Relaxed structures from a DFT study of the reaction SiH3CH3(g) → SiH2CH3* + H* (dissociative adsorption) at the two atoms of one dimer (bare Ge and bare Ge) on clean Ge(001)-2×1, strained by +1.5% in its plane

They can include metastable forms and reference structures, such as a clean host or a free molecule. Learned potentials proposed many of the starting structures, and made any amorphous part.

A slab (CGe112H38Si), relaxed in r2SCAN+rVV10 with the first 64 atoms held:
152
Lattice="16.241 0 0 0 16.241 0 0 0 27.5" pbc="T T F"
H 2.03 0.848 6
H 6.09 0.848 6
H 10.151 0.848 6
H 14.211 0.848 6
H 2.03 3.212 6
H 6.09 3.212 6
H 10.151 3.212 6
H 14.211 3.212 6
H 2.03 4.908 6
H 6.09 4.908 6
H 10.151 4.908 6
H 14.211 4.908 6
H 2.03 7.272 6
H 6.09 7.272 6
H 10.151 7.272 6
H 14.211 7.272 6
H 2.03 8.969 6
H 6.09 8.969 6
H 10.151 8.969 6
H 14.211 8.969 6
H 2.03 11.333 6
H 6.09 11.333 6
H 10.151 11.333 6
H 14.211 11.333 6
H 2.03 13.029 6
H 6.09 13.029 6
H 10.151 13.029 6
H 14.211 13.029 6
H 2.03 15.393 6
H 6.09 15.393 6
H 10.151 15.393 6
H 14.211 15.393 6
Ge 2.03 2.03 6.987
Ge 6.09 2.03 6.987
Ge 10.151 2.03 6.987
Ge 14.211 2.03 6.987
Ge 2.03 6.09 6.987
Ge 6.09 6.09 6.987
Ge 10.151 6.09 6.987
Ge 14.211 6.09 6.987
Ge 2.03 10.151 6.987
Ge 6.09 10.151 6.987
Ge 10.151 10.151 6.987
Ge 14.211 10.151 6.987
Ge 2.03 14.211 6.987
Ge 6.09 14.211 6.987
Ge 10.151 14.211 6.987
Ge 14.211 14.211 6.987
Ge 0 2.03 8.387
Ge 4.06 2.03 8.387
Ge 8.12 2.03 8.387
Ge 12.181 2.03 8.387
Ge 0 6.09 8.387
Ge 4.06 6.09 8.387
Ge 8.12 6.09 8.387
Ge 12.181 6.09 8.387
Ge 0 10.151 8.387
Ge 4.06 10.151 8.387
Ge 8.12 10.151 8.387
Ge 12.181 10.151 8.387
Ge 0 14.211 8.387
Ge 4.06 14.211 8.387
Ge 8.12 14.211 8.387
Ge 12.181 14.211 8.387
Ge 4.126 0 9.779
Ge 8.109 0 9.784
Ge 12.244 0 9.778
Ge 16.227 0 9.784
Ge 4.074 4.061 9.786
Ge 8.06 4.061 9.781
Ge 12.196 4.056 9.778
Ge 16.176 4.061 9.78
Ge 4.124 8.12 9.779
Ge 8.107 8.121 9.783
Ge 12.242 8.12 9.776
Ge 16.225 8.121 9.784
Ge 4.074 12.18 9.785
Ge 8.06 12.18 9.781
Ge 12.196 12.184 9.778
Ge 16.175 12.181 9.779
Ge 2.068 0.001 11.08
Ge 10.187 -0.001 11.082
Ge 1.993 4.063 11.083
Ge 10.124 4.055 11.078
Ge 2.065 8.121 11.08
Ge 10.186 8.121 11.078
Ge 1.992 12.179 11.082
Ge 10.124 12.184 11.077
Ge 6.12 -0.001 11.278
Ge 14.238 0 11.277
Ge 6.063 4.063 11.28
Ge 14.178 4.059 11.274
Ge 6.117 8.121 11.276
Ge 14.234 8.121 11.274
Ge 6.063 12.179 11.279
Ge 14.178 12.182 11.274
Ge 10.15 6.081 12.435
Ge 10.149 10.159 12.436
Ge 2.029 2.031 12.454
Ge 10.153 2.027 12.453
Ge 2.025 6.094 12.457
Ge 2.023 10.148 12.456
Ge 2.029 14.211 12.451
Ge 10.151 14.211 12.453
Ge 6.091 2.031 12.726
Ge 14.207 2.03 12.724
Ge 6.09 6.094 12.731
Ge 14.191 6.089 12.721
Ge 6.09 10.148 12.728
Ge 14.189 10.153 12.72
Ge 6.091 14.21 12.729
Ge 14.205 14.211 12.726
Ge 3.964 1.909 14.043
Ge 12.083 1.903 14.045
Ge 0.093 2.153 14.04
Ge 8.218 2.151 14.04
Ge 0.077 5.96 14.032
Ge 8.244 5.963 14
Ge 12.067 6.227 14.04
Ge 3.957 10.032 14.045
Ge 12.066 10.017 14.042
Ge 0.074 10.283 14.031
Ge 8.242 10.274 13.998
Ge 0.093 14.088 14.039
Ge 8.218 14.08 14.045
Ge 3.963 14.339 14.042
Ge 12.079 14.335 14.046
Ge 3.958 6.219 14.05
Ge 0.992 0 14.814
Ge 3.062 4.062 14.816
Ge 11.183 4.063 14.795
Ge 0.945 8.122 14.8
Ge 3.059 12.187 14.815
Ge 11.175 12.177 14.801
Ge 9.116 16.237 14.818
Ge 9.083 8.12 14.914
Ge 3.394 0.003 15.628
Ge 11.518 0 15.629
Ge 0.658 4.061 15.622
Ge 8.793 4.068 15.6
Ge 3.338 8.13 15.616
H 6.154 8.167 15.564
Ge 0.655 12.181 15.623
Ge 8.78 12.16 15.612
Ge 11.55 8.121 15.675
H 8.306 8.13 16.665
Si 6.767 8.127 16.907
H 6.631 5.702 17.293
H 6.54 9.402 17.627
C 6.377 6.593 17.87
H 5.307 6.573 18.093
H 6.929 6.563 18.811

A slab (CGe112H38Si), relaxed in r2SCAN+rVV10 with the first 64 atoms held:
152
Lattice="16.241 0 0 0 16.241 0 0 0 27.5" pbc="T T F"
H 2.03 0.848 6
H 6.09 0.848 6
H 10.151 0.848 6
H 14.211 0.848 6
H 2.03 3.212 6
H 6.09 3.212 6
H 10.151 3.212 6
H 14.211 3.212 6
H 2.03 4.908 6
H 6.09 4.908 6
H 10.151 4.908 6
H 14.211 4.908 6
H 2.03 7.272 6
H 6.09 7.272 6
H 10.151 7.272 6
H 14.211 7.272 6
H 2.03 8.969 6
H 6.09 8.969 6
H 10.151 8.969 6
H 14.211 8.969 6
H 2.03 11.333 6
H 6.09 11.333 6
H 10.151 11.333 6
H 14.211 11.333 6
H 2.03 13.029 6
H 6.09 13.029 6
H 10.151 13.029 6
H 14.211 13.029 6
H 2.03 15.393 6
H 6.09 15.393 6
H 10.151 15.393 6
H 14.211 15.393 6
Ge 2.03 2.03 6.987
Ge 6.09 2.03 6.987
Ge 10.151 2.03 6.987
Ge 14.211 2.03 6.987
Ge 2.03 6.09 6.987
Ge 6.09 6.09 6.987
Ge 10.151 6.09 6.987
Ge 14.211 6.09 6.987
Ge 2.03 10.151 6.987
Ge 6.09 10.151 6.987
Ge 10.151 10.151 6.987
Ge 14.211 10.151 6.987
Ge 2.03 14.211 6.987
Ge 6.09 14.211 6.987
Ge 10.151 14.211 6.987
Ge 14.211 14.211 6.987
Ge 0 2.03 8.387
Ge 4.06 2.03 8.387
Ge 8.12 2.03 8.387
Ge 12.181 2.03 8.387
Ge 0 6.09 8.387
Ge 4.06 6.09 8.387
Ge 8.12 6.09 8.387
Ge 12.181 6.09 8.387
Ge 0 10.151 8.387
Ge 4.06 10.151 8.387
Ge 8.12 10.151 8.387
Ge 12.181 10.151 8.387
Ge 0 14.211 8.387
Ge 4.06 14.211 8.387
Ge 8.12 14.211 8.387
Ge 12.181 14.211 8.387
Ge 4.125 0 9.778
Ge 8.109 0 9.783
Ge 12.245 -0.001 9.777
Ge 16.228 0 9.784
Ge 4.074 4.06 9.784
Ge 8.059 4.061 9.781
Ge 12.195 4.058 9.781
Ge 16.176 4.061 9.779
Ge 4.125 8.12 9.779
Ge 8.109 8.12 9.783
Ge 12.241 8.12 9.779
Ge 16.226 8.12 9.784
Ge 4.072 12.181 9.783
Ge 8.059 12.181 9.78
Ge 12.195 12.183 9.78
Ge 16.174 12.181 9.778
Ge 2.067 0.002 11.08
Ge 1.993 4.062 11.081
Ge 10.121 4.057 11.081
Ge 2.066 8.121 11.08
Ge 10.185 8.117 11.084
Ge 1.991 12.182 11.079
Ge 10.121 12.18 11.079
Ge 10.188 16.237 11.08
Ge 6.12 -0.001 11.276
Ge 14.239 0 11.277
Ge 6.063 4.062 11.278
Ge 14.18 4.062 11.277
Ge 6.12 8.12 11.276
Ge 14.236 8.121 11.275
Ge 6.062 12.182 11.275
Ge 14.179 12.181 11.276
Ge 10.156 2.024 12.45
Ge 10.144 6.08 12.449
Ge 10.145 10.155 12.444
Ge 2.03 2.032 12.453
Ge 2.028 6.091 12.453
Ge 2.024 10.152 12.45
Ge 2.029 14.212 12.45
Ge 10.151 14.209 12.451
Ge 6.09 2.03 12.723
Ge 14.209 2.03 12.724
Ge 6.092 6.092 12.732
Ge 14.198 6.092 12.727
Ge 6.088 10.152 12.721
Ge 14.196 10.151 12.723
Ge 6.091 14.211 12.727
Ge 14.206 14.211 12.727
Ge 3.964 1.91 14.041
Ge 12.083 1.904 14.043
Ge 8.218 2.147 14.033
Ge 0.095 2.153 14.04
Ge 0.089 5.964 14.037
Ge 8.234 5.962 14.022
Ge 3.962 6.221 14.045
Ge 12.071 6.228 14.045
Ge 3.96 10.035 14.035
Ge 12.071 10.021 14.042
Ge 0.085 10.279 14.035
Ge 8.227 10.288 14.007
Ge 0.094 14.087 14.039
Ge 8.218 14.082 14.042
Ge 3.963 14.34 14.04
Ge 12.08 14.337 14.045
Ge 0.994 -0.001 14.812
Ge 3.065 4.065 14.815
Ge 11.186 4.064 14.799
Ge 0.977 8.123 14.805
Ge 3.062 12.187 14.811
Ge 11.178 12.179 14.802
Ge 9.117 16.238 14.815
Ge 9.067 8.132 14.903
Ge 3.396 0.004 15.625
Ge 11.518 0.001 15.629
Ge 8.795 4.049 15.606
Ge 0.661 4.061 15.624
Ge 3.375 8.134 15.614
Ge 0.659 12.181 15.623
Ge 8.782 12.169 15.615
Ge 11.53 8.128 15.659
H 8.198 8.297 16.594
H 6.376 5.896 16.807
C 6.419 6.517 17.704
H 5.595 7.232 17.668
H 9.223 6.479 17.82
Si 8.053 7.381 17.827
H 6.278 5.867 18.571
H 8.144 8.345 18.948

A slab (CGe112H38Si), relaxed in r2SCAN+rVV10 with the first 64 atoms held:
152
Lattice="16.241 0 0 0 16.241 0 0 0 27.5" pbc="T T F"
H 2.03 0.848 6
H 6.09 0.848 6
H 10.151 0.848 6
H 14.211 0.848 6
H 2.03 3.212 6
H 6.09 3.212 6
H 10.151 3.212 6
H 14.211 3.212 6
H 2.03 4.908 6
H 6.09 4.908 6
H 10.151 4.908 6
H 14.211 4.908 6
H 2.03 7.272 6
H 6.09 7.272 6
H 10.151 7.272 6
H 14.211 7.272 6
H 2.03 8.969 6
H 6.09 8.969 6
H 10.151 8.969 6
H 14.211 8.969 6
H 2.03 11.333 6
H 6.09 11.333 6
H 10.151 11.333 6
H 14.211 11.333 6
H 2.03 13.029 6
H 6.09 13.029 6
H 10.151 13.029 6
H 14.211 13.029 6
H 2.03 15.393 6
H 6.09 15.393 6
H 10.151 15.393 6
H 14.211 15.393 6
Ge 2.03 2.03 6.987
Ge 6.09 2.03 6.987
Ge 10.151 2.03 6.987
Ge 14.211 2.03 6.987
Ge 2.03 6.09 6.987
Ge 6.09 6.09 6.987
Ge 10.151 6.09 6.987
Ge 14.211 6.09 6.987
Ge 2.03 10.151 6.987
Ge 6.09 10.151 6.987
Ge 10.151 10.151 6.987
Ge 14.211 10.151 6.987
Ge 2.03 14.211 6.987
Ge 6.09 14.211 6.987
Ge 10.151 14.211 6.987
Ge 14.211 14.211 6.987
Ge 0 2.03 8.387
Ge 4.06 2.03 8.387
Ge 8.12 2.03 8.387
Ge 12.181 2.03 8.387
Ge 0 6.09 8.387
Ge 4.06 6.09 8.387
Ge 8.12 6.09 8.387
Ge 12.181 6.09 8.387
Ge 0 10.151 8.387
Ge 4.06 10.151 8.387
Ge 8.12 10.151 8.387
Ge 12.181 10.151 8.387
Ge 0 14.211 8.387
Ge 4.06 14.211 8.387
Ge 8.12 14.211 8.387
Ge 12.181 14.211 8.387
Ge 4.127 0 9.779
Ge 8.109 0 9.784
Ge 12.244 0 9.778
Ge 16.227 0.001 9.785
Ge 4.074 4.061 9.785
Ge 8.059 4.061 9.781
Ge 12.196 4.056 9.777
Ge 16.175 4.061 9.779
Ge 4.125 8.121 9.778
Ge 8.108 8.121 9.783
Ge 12.242 8.121 9.776
Ge 16.224 8.121 9.784
Ge 4.074 12.18 9.786
Ge 8.058 12.18 9.781
Ge 12.194 12.184 9.778
Ge 16.174 12.181 9.779
Ge 2.068 0.002 11.079
Ge 10.187 -0.001 11.082
Ge 1.992 4.064 11.082
Ge 10.124 4.054 11.076
Ge 2.065 8.123 11.077
Ge 10.186 8.121 11.079
Ge 1.991 12.179 11.081
Ge 10.122 12.183 11.078
Ge 6.121 -0.001 11.278
Ge 14.237 0 11.277
Ge 6.063 4.063 11.28
Ge 14.178 4.06 11.274
Ge 6.117 8.12 11.276
Ge 14.234 8.121 11.274
Ge 6.062 12.178 11.281
Ge 14.177 12.183 11.273
Ge 10.148 6.08 12.433
Ge 10.145 10.159 12.44
Ge 2.028 14.212 12.449
Ge 2.028 2.032 12.454
Ge 10.151 2.028 12.455
Ge 2.023 6.096 12.453
Ge 2.024 10.148 12.457
Ge 10.151 14.211 12.453
Ge 6.091 2.031 12.726
Ge 14.204 2.031 12.724
Ge 6.09 6.094 12.73
Ge 14.19 6.088 12.721
Ge 6.09 10.146 12.73
Ge 14.189 10.153 12.719
Ge 6.092 14.209 12.729
Ge 14.203 14.211 12.726
Ge 3.964 1.905 14.043
Ge 12.08 1.905 14.047
Ge 0.09 2.154 14.039
Ge 8.216 2.154 14.044
Ge 0.077 5.962 14.031
Ge 8.245 5.967 13.997
Ge 3.955 6.214 14.044
Ge 12.065 6.226 14.04
Ge 3.959 10.023 14.048
Ge 12.067 10.018 14.042
Ge 0.074 10.282 14.032
Ge 8.238 10.276 14.006
Ge 0.092 14.088 14.036
Ge 8.218 14.08 14.045
Ge 3.962 14.334 14.039
Ge 12.079 14.336 14.046
Ge 0.991 0 14.811
Ge 3.057 4.056 14.812
Ge 11.177 4.065 14.801
Ge 0.949 8.123 14.802
Ge 3.059 12.181 14.811
Ge 11.173 12.178 14.8
Ge 9.116 16.239 14.818
Ge 9.086 8.121 14.913
Ge 11.516 0 15.631
Ge 0.656 4.062 15.621
Ge 8.78 4.076 15.606
H 6.17 7.94 15.612
Ge 3.342 8.119 15.619
Ge 0.655 12.181 15.621
Ge 8.782 12.164 15.616
Ge 3.393 16.239 15.626
Ge 11.552 8.123 15.672
H 8.336 8.14 16.67
Si 6.802 8.175 16.927
H 6.554 9.559 17.391
H 6.77 5.87 17.781
C 6.461 6.842 18.17
H 5.391 6.807 18.383
H 6.996 7.028 19.102
